Relaxed structures from a DFT study of one HF molecule in organosilicate glass (SiCOH) with CH2 as a quarter of its bridges (modelled as Si32C16O48H32)

They can include metastable forms, forms that only their symmetry keeps from distorting, and reference structures, such as a clean host or a free molecule. Many lattices were held, and may come from another functional. Learned potentials proposed many of the starting structures, and made any amorphous part.

A cell of the film with one added HF (16 C, 1 F, 33 H, 48 O and 32 Si atoms), relaxed in r2SCAN+rVV10:
130
Lattice="11.7516 0.0653 0.281 0.067 12.158 -0.0849 0.2799 -0.0834 11.991" pbc="T T T"
H 5.087 3.317 0.143
Si 5.64 5.687 0.104
O 7.242 6.006 0.153
H 4.826 7.997 0.182
C 4.563 11.683 0.17
H 5.144 0.407 0.346
O 1.981 0.65 0.612
Si 2.81 6.61 0.557
C 4.584 7.08 0.738
Si 8.14 7.219 0.758
C 5.227 4.063 0.938
O 7.272 10.453 0.907
Si 1.691 2.18 1.052
O 0.17 10.88 1.13
O 1.736 7.687 1.166
H 6.084 3.731 1.535
O 2.67 5.241 1.455
O 9.445 6.658 1.54
Si 10.314 11.135 1.559
H 9.38 1.283 1.802
O 0.272 2.222 1.793
H 4.776 7.278 1.798
O 7.18 8.011 1.819
Si 4.236 11.034 1.876
O 2.886 2.701 2.017
Si 3.703 4.112 1.997
O 2.705 10.541 1.996
Si 6.755 9.532 2.143
O 5.165 9.742 2.259
O 9.787 9.853 2.444
Si 1.158 10.739 2.437
C 9.827 0.573 2.51
Si 1.15 7.796 2.682
O 4.502 0.015 3.073
Si 10.035 6.52 3.055
O 11.617 6.894 3.091
O 0.73 9.304 3.094
F 6.89 5.566 3.189
H 9.064 0.359 3.271
Si 11.323 1.399 3.281
O 9.889 4.957 3.507
C 0.768 0.021 3.627
O 4.111 4.423 3.55
O 7.464 9.908 3.557
H 6.752 4.776 3.722
O 2.36 7.377 3.674
Si 9.024 9.441 3.821
H 1.71 0.521 3.888
C 9.127 7.641 4.213
H 8.1 7.258 4.275
H 0.439 11.809 4.5
Si 4.625 0.469 4.614
H 0.414 2.787 4.6
O 4.221 2.045 4.682
C 11.109 2.576 4.711
H 4.973 6.774 4.712
Si 4.669 3.571 4.798
O 6.323 3.649 4.781
H 7.072 0.709 4.896
Si 10.152 4.141 4.888
O 9.575 10.337 5.061
Si 2.612 7.077 5.241
H 9.599 7.508 5.196
H 6.55 11.295 5.332
C 6.258 0.211 5.439
O 3.56 11.869 5.442
H 10.838 1.973 5.59
O 8.746 3.779 5.62
O 1.794 5.703 5.557
C 4.406 6.976 5.633
O 10.926 5.198 5.876
H 4.727 7.959 6
Si 7.234 3.833 6.186
O 4.26 4.224 6.217
O 1.975 8.238 6.202
H 7.188 6.294 6.391
Si 0.528 5.277 6.474
O 11.169 8.886 6.623
Si 10.128 10.127 6.569
Si 4.861 5.643 6.83
O 2.051 1.44 6.933
C 6.724 5.459 6.932
O 10.937 11.492 6.944
Si 3.169 0.27 7.024
O 0.895 3.814 7.041
Si 6.157 0.835 7.202
Si 0.693 8.27 7.198
H 7.891 9.401 7.296
C 6.935 2.505 7.454
O 4.564 0.866 7.609
Si 0.989 2.379 7.71
C 0.317 6.559 7.792
C 8.771 9.826 7.796
O 2.669 11.219 7.837
H 7.931 2.302 7.882
O 11.268 1.752 7.976
H 7.07 5.507 7.973
O 6.942 11.967 8.177
H 6.361 2.968 8.272
O 4.148 5.858 8.28
Si 10.889 0.237 8.383
O 1.009 9.268 8.445
H 11.071 6.572 8.524
H 9.142 9.046 8.475
H 1.042 6.324 8.583
Si 8.242 11.273 8.831
Si 1.594 10.707 8.947
O 9.405 0.195 9.022
O 0.333 11.748 9.024
O 1.414 2.552 9.245
O 3.726 3.707 9.781
Si 4.038 5.308 9.807
O 3.376 1.146 10.344
Si 2.656 2.599 10.256
H 2.579 7.209 10.283
O 7.903 10.801 10.347
O 5.505 5.481 10.499
H 8.32 7.994 10.496
H 3.212 9.807 10.451
C 2.433 10.575 10.572
H 1.759 5.695 10.665
C 2.72 6.221 10.747
H 9.956 8.17 11.128
H 1.726 10.187 11.318
Si 3.256 12.063 11.334
C 8.895 8.307 11.378
H 5.407 10.874 11.568
O 2.016 3 11.693
Si 8.585 10.122 11.658
O 9.958 10.906 12.054

A cell of the film with one added HF (16 C, 1 F, 33 H, 48 O and 32 Si atoms), relaxed in r2SCAN+rVV10:
130
Lattice="11.7516 0.0653 0.281 0.067 12.158 -0.0849 0.2799 -0.0834 11.991" pbc="T T T"
H 4.779 8.027 0.151
C 4.556 11.643 0.174
H 5.155 0.354 0.343
Si 2.782 6.606 0.54
O 1.985 0.633 0.619
C 4.552 7.108 0.709
Si 8.149 7.248 0.75
C 5.233 4.098 0.874
O 7.251 10.435 0.924
Si 1.699 2.164 1.051
O 0.151 10.888 1.147
O 1.704 7.672 1.152
O 2.671 5.236 1.438
H 6.096 3.778 1.474
O 9.419 6.636 1.552
Si 10.297 11.156 1.588
O 0.295 2.214 1.816
H 4.728 7.316 1.769
O 7.166 7.986 1.838
H 9.367 1.3 1.859
Si 4.224 11.009 1.883
O 2.92 2.696 1.98
Si 3.723 4.112 1.961
O 2.689 10.523 2.006
Si 6.737 9.515 2.157
O 5.145 9.709 2.271
Si 1.144 10.731 2.449
O 9.766 9.864 2.461
C 9.828 0.587 2.555
Si 1.136 7.785 2.677
O 4.572 12.148 2.987
Si 10.025 6.511 3.064
O 11.607 6.875 3.092
O 0.707 9.29 3.09
H 9.082 0.374 3.332
Si 11.338 1.402 3.308
O 4.185 4.426 3.492
O 9.842 4.953 3.518
C 0.766 0.008 3.65
O 7.44 9.887 3.574
O 2.36 7.375 3.655
Si 9.006 9.444 3.837
H 1.712 0.492 3.924
C 9.119 7.639 4.219
H 8.091 7.263 4.305
H 0.426 11.792 4.517
Si 4.621 0.479 4.605
O 4.191 2.048 4.631
H 0.433 2.82 4.597
C 11.131 2.593 4.723
H 4.973 6.808 4.713
Si 4.717 3.557 4.752
O 6.344 3.561 4.792
H 7.066 0.729 4.904
Si 10.145 4.14 4.9
O 9.545 10.339 5.081
Si 2.61 7.087 5.229
H 9.596 7.504 5.199
H 6.541 11.312 5.335
C 6.251 0.228 5.442
O 3.563 11.871 5.438
O 1.795 5.712 5.544
H 10.874 1.997 5.611
C 4.4 6.99 5.634
O 8.768 3.76 5.665
O 10.93 5.222 5.852
H 4.72 7.964 6.028
O 4.246 4.229 6.15
Si 7.23 3.802 6.17
O 1.963 8.251 6.178
H 7.174 6.279 6.39
Si 0.527 5.288 6.458
O 11.163 8.902 6.615
Si 10.112 10.137 6.586
Si 4.852 5.623 6.797
O 2.039 1.44 6.905
C 6.709 5.432 6.912
Si 3.166 0.277 7.015
O 0.882 3.82 7.021
O 10.921 11.507 6.95
Si 6.153 0.841 7.211
Si 0.687 8.281 7.182
H 7.895 9.367 7.362
C 6.945 2.499 7.476
O 4.554 0.883 7.607
Si 0.998 2.388 7.694
C 0.315 6.568 7.776
C 8.776 9.826 7.829
O 2.659 11.236 7.836
H 7.936 2.293 7.911
H 7.062 5.476 7.95
O 11.277 1.762 8.007
O 4.109 5.803 8.247
O 6.928 11.957 8.18
H 6.368 2.97 8.287
Si 10.877 0.247 8.394
O 1.011 9.271 8.433
H 11.068 6.581 8.506
H 9.168 9.066 8.52
H 1.039 6.335 8.568
Si 8.23 11.276 8.846
Si 1.588 10.711 8.942
O 9.392 0.206 9.029
O 0.321 11.744 9.031
O 1.48 2.589 9.211
F 6.528 7.692 9.334
H 6.181 6.872 9.699
Si 4.008 5.305 9.783
O 3.788 3.696 9.865
Si 2.679 2.587 10.267
H 2.547 7.195 10.263
O 3.387 1.132 10.357
O 5.504 5.593 10.44
H 3.205 9.798 10.437
O 7.895 10.824 10.37
H 8.432 8.026 10.495
H 1.736 5.674 10.649
C 2.425 10.565 10.567
C 2.693 6.208 10.728
H 10.03 8.235 11.236
H 1.718 10.172 11.31
Si 3.256 12.042 11.339
C 8.951 8.343 11.409
H 5.383 10.82 11.571
O 1.993 2.976 11.685
Si 8.578 10.146 11.676
H 5.395 3.27 12.066
Si 5.907 5.653 12.069
O 7.507 5.968 12.118
O 9.928 10.961 12.089

A cell of the film with one added HF (16 C, 1 F, 33 H, 48 O and 32 Si atoms), relaxed in r2SCAN+rVV10:
130
Lattice="11.7516 0.0653 0.281 0.067 12.158 -0.0849 0.2799 -0.0834 11.991" pbc="T T T"
H 0.566 8.049 0.024
H 5.103 3.311 0.147
O 7.224 5.993 0.191
H 4.798 7.996 0.164
C 4.555 11.666 0.169
H 5.147 0.382 0.339
Si 2.802 6.582 0.54
O 1.988 0.647 0.621
C 4.562 7.083 0.726
Si 8.123 7.229 0.756
C 5.218 4.069 0.935
O 7.251 10.436 0.922
Si 1.69 2.177 1.054
O 1.682 7.663 1.135
O 0.158 10.873 1.145
O 2.658 5.242 1.468
O 9.423 6.666 1.546
H 6.071 3.755 1.551
Si 10.3 11.124 1.573
H 9.369 1.273 1.816
O 0.267 2.213 1.786
H 4.747 7.29 1.784
O 7.155 7.984 1.848
Si 4.228 11.027 1.879
O 2.876 2.707 2.027
Si 3.702 4.11 2.004
O 2.695 10.531 1.997
Si 6.734 9.517 2.156
O 5.143 9.722 2.265
Si 1.152 10.74 2.445
C 9.822 0.565 2.523
O 9.777 9.848 2.471
Si 1.139 7.786 2.694
O 4.503 0.006 3.071
Si 10.02 6.52 3.057
O 11.605 6.889 3.091
O 0.731 9.294 3.093
H 9.064 0.357 3.291
Si 11.32 1.397 3.282
O 4.154 4.442 3.534
O 9.852 4.96 3.503
C 0.763 0.018 3.637
O 2.382 7.357 3.629
O 7.44 9.891 3.571
Si 9.002 9.438 3.84
H 1.705 0.514 3.908
C 9.112 7.633 4.223
H 8.083 7.253 4.301
H 0.424 11.808 4.506
Si 4.633 0.493 4.605
O 4.204 2.062 4.643
H 0.421 2.801 4.577
C 11.115 2.586 4.701
H 4.997 6.778 4.708
Si 4.716 3.573 4.781
O 6.345 3.597 4.807
H 7.077 0.762 4.88
Si 10.152 4.146 4.886
O 9.535 10.328 5.089
Si 2.631 7.07 5.208
H 9.587 7.493 5.203
H 6.575 11.336 5.309
C 6.273 0.249 5.424
O 3.582 11.885 5.446
O 1.815 5.697 5.521
H 10.854 1.99 5.588
C 4.419 6.981 5.622
O 8.774 3.791 5.659
O 10.955 5.217 5.837
H 4.734 7.965 5.991
O 1.977 8.243 6.138
Si 7.242 3.826 6.18
O 4.258 4.232 6.19
Si 0.55 5.281 6.448
H 7.194 6.294 6.411
O 11.178 8.888 6.596
Si 10.129 10.123 6.583
Si 4.865 5.635 6.817
O 2.073 1.447 6.942
C 6.723 5.453 6.936
O 10.935 11.495 6.938
Si 3.2 0.285 7.03
O 0.903 3.815 7.017
Si 6.188 0.852 7.197
Si 0.713 8.277 7.16
H 7.936 9.336 7.385
C 6.976 2.509 7.475
O 4.595 0.888 7.608
Si 1.002 2.387 7.702
C 0.353 6.566 7.761
C 8.81 9.813 7.848
O 2.714 11.234 7.849
H 7.973 2.305 7.898
O 11.283 1.755 7.966
H 7.061 5.491 7.98
O 6.969 11.953 8.148
H 6.403 2.967 8.297
O 4.137 5.847 8.265
Si 10.901 0.241 8.377
O 1.047 9.283 8.388
H 1.088 6.342 8.546
H 11.115 6.582 8.514
H 9.229 9.072 8.545
Si 8.258 11.278 8.843
Si 1.616 10.709 8.931
O 9.424 0.198 9.032
O 0.357 11.752 9.004
O 1.42 2.578 9.239
O 3.743 3.696 9.791
Si 4.039 5.299 9.791
O 3.367 1.139 10.344
Si 2.659 2.597 10.255
H 2.572 7.192 10.272
O 7.892 10.833 10.364
O 5.505 5.494 10.486
H 8.201 8.011 10.515
H 3.165 9.776 10.501
H 1.751 5.681 10.639
C 2.413 10.575 10.576
C 2.713 6.203 10.734
H 9.875 8.152 11.08
H 1.656 10.229 11.293
Si 3.25 12.055 11.333
C 8.828 8.309 11.367
F 11.966 8.221 11.599
H 5.39 10.848 11.567
O 2.021 2.997 11.694
Si 8.562 10.123 11.665
Si 5.904 5.602 12.081
O 9.935 10.897 12.075

A cell of the film with one added HF (16 C, 1 F, 33 H, 48 O and 32 Si atoms), relaxed in r2SCAN+rVV10:
130
Lattice="11.7516 0.0653 0.281 0.067 12.158 -0.0849 0.2799 -0.0834 11.991" pbc="T T T"
O 7.224 5.986 0.182
H 4.803 7.995 0.164
C 4.564 11.677 0.179
H 5.149 0.397 0.36
O 1.987 0.649 0.623
Si 2.794 6.599 0.556
C 4.568 7.079 0.722
Si 8.13 7.206 0.762
C 5.205 4.057 0.897
O 7.271 10.415 0.897
Si 1.694 2.179 1.064
O 0.176 10.849 1.118
O 1.72 7.677 1.163
H 6.068 3.685 1.466
O 2.665 5.241 1.471
Si 10.319 11.112 1.543
O 9.431 6.646 1.551
H 9.39 1.262 1.767
O 0.272 2.224 1.796
H 4.755 7.285 1.78
O 7.169 7.98 1.845
Si 4.235 11.026 1.884
O 2.883 2.704 2.037
Si 3.71 4.107 1.988
O 2.705 10.527 2.001
Si 6.753 9.517 2.145
O 5.165 9.73 2.264
O 9.789 9.829 2.432
Si 1.156 10.728 2.433
C 9.832 0.549 2.474
Si 1.144 7.788 2.683
F 7.551 2.572 2.885
O 4.5 0.004 3.082
Si 10.032 6.513 3.064
O 11.612 6.881 3.099
O 0.725 9.295 3.098
H 9.05 0.358 3.221
Si 11.306 1.386 3.265
O 4.18 4.437 3.522
O 9.842 4.959 3.523
C 0.76 0.014 3.616
H 7.141 3.027 3.627
O 7.466 9.901 3.555
O 2.362 7.373 3.668
Si 9.028 9.442 3.815
H 1.702 0.515 3.879
C 9.122 7.64 4.218
H 8.092 7.268 4.298
H 0.43 11.803 4.488
Si 4.631 0.485 4.613
H 0.378 2.747 4.618
O 4.222 2.062 4.66
C 11.074 2.552 4.704
H 4.979 6.789 4.713
Si 4.696 3.581 4.787
O 6.346 3.622 4.837
H 7.074 0.738 4.889
Si 10.139 4.129 4.892
O 9.587 10.339 5.05
Si 2.617 7.082 5.236
H 9.596 7.506 5.199
H 6.56 11.325 5.336
C 6.266 0.241 5.443
O 3.57 11.886 5.447
H 10.78 1.942 5.571
O 1.814 5.702 5.557
C 4.411 6.992 5.633
O 8.755 3.799 5.682
O 10.954 5.187 5.847
H 4.729 7.976 5.999
Si 7.241 3.843 6.242
O 4.262 4.242 6.194
O 1.978 8.242 6.195
Si 0.54 5.273 6.463
H 7.19 6.306 6.453
O 11.176 8.893 6.617
Si 10.134 10.133 6.56
Si 4.85 5.652 6.831
O 2.055 1.44 6.947
O 10.939 11.499 6.939
Si 3.179 0.276 7.032
O 0.904 3.814 7.042
C 6.709 5.468 6.974
Si 6.166 0.848 7.213
Si 0.697 8.272 7.192
H 7.891 9.412 7.272
C 6.948 2.511 7.506
O 4.572 0.878 7.617
Si 0.993 2.382 7.719
C 0.314 6.559 7.776
C 8.772 9.825 7.78
O 2.683 11.219 7.839
H 7.939 2.301 7.94
O 11.271 1.756 7.986
H 7.025 5.51 8.025
O 6.945 11.961 8.175
H 6.365 2.96 8.326
O 4.109 5.857 8.268
Si 10.893 0.238 8.383
O 1.019 9.266 8.441
H 11.061 6.573 8.494
H 9.136 9.035 8.452
H 1.026 6.321 8.578
Si 8.246 11.266 8.826
Si 1.604 10.706 8.945
O 9.41 0.186 9.024
O 0.341 11.745 9.018
O 1.419 2.562 9.255
O 3.736 3.704 9.787
Si 4.024 5.31 9.798
Si 2.663 2.598 10.264
H 2.551 7.195 10.288
O 7.905 10.778 10.338
O 3.378 1.143 10.351
O 5.5 5.509 10.471
H 8.289 7.961 10.498
H 3.217 9.807 10.456
C 2.436 10.574 10.574
H 1.745 5.671 10.664
C 2.701 6.205 10.747
H 9.933 8.128 11.114
H 1.727 10.184 11.317
Si 3.259 12.061 11.342
C 8.876 8.277 11.372
Si 8.584 10.096 11.647
H 5.406 10.866 11.575
O 2.03 3 11.704
O 9.965 10.863 12.038
H 5.318 3.245 12.08
Si 5.9 5.599 12.071

A cell of the film with one added HF (16 C, 1 F, 33 H, 48 O and 32 Si atoms), relaxed in r2SCAN+rVV10:
130
Lattice="11.7516 0.0653 0.281 0.067 12.158 -0.0849 0.2799 -0.0834 11.991" pbc="T T T"
H 4.81 8.028 0.141
H 5.162 3.34 0.156
O 7.246 6.04 0.158
C 4.557 11.639 0.175
H 5.181 0.332 0.322
Si 2.809 6.63 0.549
O 2.002 0.664 0.632
C 4.582 7.116 0.709
Si 8.147 7.253 0.76
C 5.26 4.108 0.936
O 7.256 10.456 0.923
Si 1.713 2.197 1.059
O 1.736 7.701 1.173
O 0.163 10.91 1.153
O 2.689 5.264 1.455
H 6.112 3.813 1.563
O 9.439 6.679 1.553
Si 10.31 11.175 1.587
H 9.381 1.323 1.836
O 0.298 2.243 1.809
H 4.77 7.33 1.766
O 7.179 8.009 1.848
Si 4.23 11.029 1.89
O 2.916 2.729 2.008
Si 3.732 4.139 1.991
O 2.697 10.55 2.027
Si 6.741 9.536 2.159
O 5.152 9.73 2.281
C 9.834 0.613 2.54
O 9.775 9.888 2.461
Si 1.15 10.756 2.46
Si 1.154 7.811 2.69
O 4.52 0.014 3.076
Si 10.04 6.544 3.068
O 11.622 6.902 3.099
O 0.714 9.315 3.101
H 9.079 0.405 3.31
Si 11.341 1.432 3.301
O 4.174 4.457 3.529
O 9.847 4.99 3.533
O 7.447 9.917 3.572
C 0.766 0.039 3.651
O 2.365 7.402 3.684
Si 9.012 9.472 3.834
H 1.712 0.526 3.921
C 9.131 7.671 4.224
H 8.105 7.289 4.313
H 0.426 11.831 4.521
Si 4.622 0.501 4.609
O 4.212 2.073 4.649
H 0.437 2.846 4.593
C 11.133 2.622 4.72
H 4.974 6.843 4.727
Si 4.722 3.588 4.778
O 6.351 3.595 4.818
H 7.073 0.714 4.923
Si 10.151 4.17 4.911
O 9.544 10.378 5.073
H 9.613 7.538 5.203
Si 2.616 7.119 5.257
H 6.518 11.31 5.362
O 3.552 11.905 5.438
C 6.247 0.231 5.461
H 10.879 2.021 5.605
O 1.798 5.747 5.581
O 8.775 3.79 5.682
C 4.408 7.017 5.654
O 10.939 5.241 5.872
H 4.725 7.99 6.054
Si 7.239 3.828 6.194
O 4.256 4.25 6.182
O 1.968 8.288 6.201
H 7.196 6.291 6.423
Si 0.525 5.333 6.492
O 11.164 8.945 6.61
Si 10.118 10.179 6.573
Si 4.857 5.652 6.821
O 2.054 1.532 6.866
C 6.717 5.453 6.947
O 10.915 11.553 6.937
Si 3.136 0.33 7.002
O 0.885 3.889 7.107
Si 6.133 0.87 7.213
Si 0.684 8.329 7.193
H 7.891 9.431 7.337
C 6.963 2.502 7.49
O 4.54 0.894 7.615
Si 1.002 2.427 7.706
C 0.293 6.625 7.792
C 8.773 9.876 7.816
O 2.572 11.327 7.824
H 7.962 2.272 7.893
O 11.278 1.803 7.974
H 7.045 5.498 7.994
O 6.856 11.948 8.228
H 6.418 2.97 8.325
O 4.127 5.856 8.266
Si 10.86 0.3 8.375
O 0.984 9.326 8.44
H 11.037 6.646 8.504
H 9.16 9.109 8.502
H 1.001 6.394 8.599
H 5.684 10.839 8.749
Si 8.239 11.32 8.846
O 9.348 0.295 8.967
F 5.18 10.075 9.016
Si 1.546 10.77 8.954
O 1.457 2.515 9.24
O 12.001 11.839 9.331
O 3.74 3.722 9.795
Si 4.037 5.327 9.797
Si 2.684 2.602 10.267
H 2.584 7.227 10.277
O 3.429 1.164 10.38
H 3.166 9.85 10.411
O 7.928 10.869 10.37
O 5.511 5.51 10.477
H 8.314 8.041 10.509
C 2.394 10.618 10.568
H 1.758 5.711 10.653
C 2.718 6.237 10.741
H 9.955 8.213 11.133
H 1.688 10.227 11.313
Si 3.262 12.067 11.345
C 8.896 8.35 11.389
H 5.345 10.79 11.571
O 2.018 3.006 11.691
Si 8.583 10.162 11.68
Si 5.921 5.64 12.068
O 9.946 10.953 12.086

A cell of the film with one added HF (16 C, 1 F, 33 H, 48 O and 32 Si atoms), relaxed in r2SCAN+rVV10:
130
Lattice="11.7516 0.0653 0.281 0.067 12.158 -0.0849 0.2799 -0.0834 11.991" pbc="T T T"
H 4.811 7.983 0.124
H 5.251 3.278 0.192
C 4.552 11.599 0.165
H 5.181 0.287 0.319
Si 2.804 6.586 0.522
O 1.972 0.63 0.597
C 4.577 7.068 0.684
Si 8.14 7.203 0.734
O 7.236 10.397 0.901
Si 1.691 2.161 1.045
C 5.278 4.072 0.951
O 1.731 7.655 1.148
O 0.144 10.856 1.126
O 2.685 5.212 1.414
O 9.423 6.614 1.532
H 6.121 3.835 1.613
Si 10.288 11.128 1.565
H 4.763 7.277 1.743
H 9.368 1.276 1.822
O 0.286 2.199 1.805
O 7.166 7.952 1.824
Si 4.216 10.976 1.875
O 2.913 2.683 1.969
Si 3.731 4.095 1.97
O 2.678 10.501 1.983
Si 6.729 9.479 2.14
O 5.138 9.679 2.265
O 9.762 9.839 2.443
Si 1.133 10.7 2.431
C 9.822 0.564 2.524
Si 1.145 7.756 2.664
Si 10.034 6.486 3.042
O 4.554 12.127 2.967
O 11.613 6.851 3.064
O 0.709 9.26 3.077
H 9.067 0.354 3.294
Si 11.327 1.376 3.289
O 4.132 4.415 3.519
O 9.865 4.932 3.508
C 0.755 -0.021 3.628
O 7.435 9.855 3.554
O 2.35 7.334 3.659
Si 9.001 9.414 3.816
H 1.702 0.463 3.902
C 9.126 7.61 4.2
H 8.1 7.226 4.291
H 0.414 11.767 4.495
Si 4.613 0.464 4.582
O 4.183 2.032 4.621
H 0.429 2.774 4.594
C 11.124 2.558 4.712
H 4.967 6.753 4.685
Si 4.7 3.543 4.76
O 6.329 3.562 4.782
H 7.051 0.724 4.874
Si 10.151 4.114 4.89
O 9.531 10.309 5.063
Si 2.614 7.047 5.229
H 9.609 7.479 5.178
H 6.539 11.299 5.299
C 6.241 0.214 5.41
O 3.556 11.858 5.421
H 10.855 1.959 5.594
O 8.761 3.751 5.634
O 1.798 5.677 5.567
C 4.408 6.951 5.611
O 10.944 5.172 5.864
H 4.733 7.932 5.982
Si 7.229 3.78 6.157
O 4.246 4.2 6.171
O 1.979 8.221 6.176
H 7.192 6.249 6.398
Si 0.527 5.267 6.484
O 11.179 8.891 6.584
Si 10.112 10.111 6.561
Si 4.859 5.601 6.798
O 2.038 1.456 6.856
C 6.715 5.407 6.918
O 10.905 11.49 6.918
Si 3.157 0.286 6.987
O 0.888 3.829 7.122
Si 6.153 0.819 7.183
Si 0.694 8.271 7.167
C 6.97 2.461 7.444
H 7.922 9.311 7.351
O 4.55 0.874 7.593
Si 0.98 2.35 7.689
H 7.97 2.232 7.845
C 0.299 6.571 7.776
C 8.791 9.791 7.821
O 2.634 11.266 7.825
O 11.253 1.739 7.949
H 7.05 5.439 7.964
O 6.911 11.883 8.111
O 4.129 5.83 8.242
H 6.437 2.916 8.292
Si 10.846 0.231 8.36
O 1.016 9.272 8.411
H 11.044 6.596 8.489
H 9.211 9.05 8.515
H 1.007 6.341 8.583
Si 8.213 11.251 8.817
Si 1.563 10.722 8.919
O 9.361 0.194 8.993
O 0.277 11.726 9.008
O 1.429 2.394 9.232
O 3.673 3.694 9.748
Si 4.018 5.291 9.769
H 5.115 1.467 10.238
Si 2.642 2.575 10.252
H 2.569 7.2 10.254
O 7.879 10.784 10.339
O 3.474 1.161 10.396
F 6.035 1.693 10.36
H 3.172 9.807 10.414
O 5.485 5.443 10.464
H 8.381 7.979 10.477
C 2.405 10.586 10.543
H 1.742 5.688 10.628
C 2.705 6.209 10.713
H 9.987 8.189 11.172
H 1.695 10.203 11.289
Si 3.259 12.028 11.347
C 8.914 8.305 11.38
H 5.349 10.756 11.56
O 1.975 2.967 11.672
Si 8.561 10.115 11.652
Si 5.915 5.586 12.048
O 7.517 5.921 12.101
O 9.917 10.917 12.066

A cell of the film with one added HF (16 C, 1 F, 33 H, 48 O and 32 Si atoms), relaxed in r2SCAN+rVV10:
130
Lattice="12.08 0.0068 0.0927 0.0092 11.5785 -0.2185 0.0942 -0.2168 11.8765" pbc="T T T"
O 8.807 7.135 0.02
O 8.528 0.62 0.182
H 10.235 3.915 0.347
O 2.377 2.037 0.388
H 1.283 9.536 0.399
C 6.617 5.455 0.474
Si 8.475 5.636 0.648
O 11.201 7.994 0.723
H 3.858 6.694 0.777
Si 3.257 0.827 1.022
Si 1.508 3.27 0.993
O 4.724 1.353 1.395
C 1.46 9.311 1.449
H 2.489 8.942 1.538
Si 8.262 1.018 1.743
Si 11.4 1.447 1.682
O 7.147 2.22 1.726
O 1.071 6.528 1.843
C 4 6.459 1.843
Si 0.261 7.958 1.815
O 0.314 2.692 1.917
O 2.417 4.21 1.901
H 6.844 10.666 1.882
Si 5.54 5.394 1.993
O 11.989 0.052 2.267
O 5.181 3.831 2.332
H 4.223 7.411 2.344
O 2.549 0.276 2.375
Si 5.655 2.285 2.377
Si 2.398 5.742 2.407
C 9.098 5.797 2.421
H 9.657 6.741 2.412
Si 1.282 10.867 2.4
C 9.787 1.761 2.476
H 9.616 2.844 2.499
C 7.594 11.169 2.513
H 9.841 5.025 2.664
H 8.388 10.431 2.694
O 6.362 6.011 3.281
H 9.882 1.444 3.525
H 10.69 8.919 3.476
C 11.575 8.275 3.582
Si 7.891 5.858 3.823
O 2.261 5.598 4.024
H 11.247 7.336 4.045
O 1.176 10.553 3.994
C 5.672 1.577 4.087
H 4.812 10.18 4.145
Si 6.751 0.056 4.342
H 4.646 1.351 4.41
O 8.048 4.413 4.606
O 2.103 8.164 4.576
Si 0.74 9.102 4.607
H 6.233 9.258 4.584
H 7.944 8.169 4.743
H 6.03 2.369 4.76
C 5.721 10.211 4.771
C 8.184 7.169 5.122
Si 2.199 6.664 5.212
H 9.271 7.187 5.318
O 7.979 0.343 5.432
O 0.871 6.466 6.129
O 3.5 6.485 6.133
H 0.565 1.838 6.247
Si 8.36 4.095 6.152
O 9.964 4.003 6.418
C 0.179 9.244 6.359
H 0.812 3.575 6.455
H 11.251 9.681 6.497
Si 5.085 10.214 6.5
O 7.683 2.689 6.57
Si 8.364 1.219 6.731
Si 7.461 6.868 6.816
O 4.08 8.96 6.771
O 9.969 1.445 6.907
C 0.431 2.672 6.949
H 0.859 9.928 6.887
O 4.257 0.02 6.979
O 5.867 7.06 6.969
O 7.684 5.244 7.086
Si 4.323 7.409 7.166
Si 0.253 7.577 7.164
Si 10.703 2.857 7.341
O 10.873 7.016 7.619
H 8.501 8.878 7.692
O 6.229 10.122 7.679
O 7.864 0.545 8.09
C 8.274 7.895 8.119
O 2.897 1.812 8.265
Si 3.868 0.544 8.478
Si 1.41 2.413 8.495
O 1.22 7.678 8.455
H 7.219 4.497 8.569
O 3.801 7.124 8.679
Si 6.8 11.254 8.722
Si 9.765 7.105 8.801
O 10.346 3.205 8.908
H 7.542 8.062 8.919
H 10.604 10.387 9.01
O 3.029 10.915 8.962
O 1.668 3.882 9.139
H 9.958 0.444 9.207
O 9.299 5.618 9.248
H 5.799 1.842 9.307
F 6.96 3.953 9.307
C 5.419 0.821 9.458
O 0.587 1.431 9.498
Si 2.423 7.417 9.494
C 10.383 11.252 9.65
O 7.639 10.52 9.914
Si 10.189 4.46 9.954
O 10.478 7.89 10.042
O 11.643 5.203 10.105
Si 1.096 4.816 10.319
O 2.023 6.151 10.434
O 2.64 8.744 10.401
Si 2.506 10.361 10.379
H 5.203 0.72 10.528
Si 11.926 0.374 10.571
O 0.949 10.77 10.592
Si 9.001 10.793 10.803
H 8.8 3.191 11.506
C 9.489 4.04 11.604
Si 10.041 8.017 11.604
O 3.416 10.998 11.573
O 1.049 3.955 11.67
H 6.493 4.361 11.729
H 6.408 6.104 11.744
O 9.396 9.504 11.737
O 11.501 1.138 11.936
